Relaxed structures from a DFT study of these cases:
- the reaction Ga* + 3 F* → Ga vacancy + GaF3(g) at a top Ga atom (originally bonded to 3 F and 2 O) on fluorinated β-Ga2O3(010), with 11.6 F per nm²
- the reaction Ga* + 3 F* + 2 NMe3(g) → Ga vacancy + GaF3(NMe3)2(g) at a top Ga atom (originally bonded to 3 F and 2 O) on fluorinated β-Ga2O3(010), with 11.6 F per nm²
- the vacancy left by removing a top Ga atom (originally bonded to 3 F and 2 O) and 3 F on fluorinated β-Ga2O3(010), with 11.6 F per nm²
- a top Ga atom (originally bonded to 3 F and 2 O) carrying 1 NMe3 on fluorinated β-Ga2O3(010), with 11.6 F per nm²

They can include metastable forms and reference structures, such as a clean host or a free molecule. Learned potentials proposed many of the starting structures, and made any amorphous part.

A molecule (C6F3GaH18N2), relaxed in r2SCAN+rVV10:
30
C6F3GaH18N2
Ga -0.001 -0.001 0.002
F -1.78 0.251 0.091
F 0.986 0.957 -1.158
F 0.789 -1.211 1.072
N -0.285 -1.491 -1.473
C -0.961 -0.889 -2.634
C -1.115 -2.569 -0.909
C 1.029 -2.022 -1.873
H -1.919 -0.484 -2.312
H -1.12 -1.643 -3.413
H -0.342 -0.083 -3.022
H -1.276 -3.354 -1.656
H -0.607 -2.984 -0.041
H -2.071 -2.151 -0.601
H 1.633 -1.206 -2.266
H 1.519 -2.443 -0.997
H 0.908 -2.796 -2.639
N 0.285 1.49 1.473
C -0.266 2.762 0.976
C 1.727 1.632 1.733
C -0.413 1.085 2.705
H 0.247 3.03 0.054
H -0.127 3.553 1.722
H -1.327 2.63 0.772
H 2.117 0.676 2.079
H 2.225 1.91 0.807
H 1.902 2.401 2.494
H -0.28 1.845 3.484
H -0.006 0.135 3.044
H -1.472 0.965 2.485
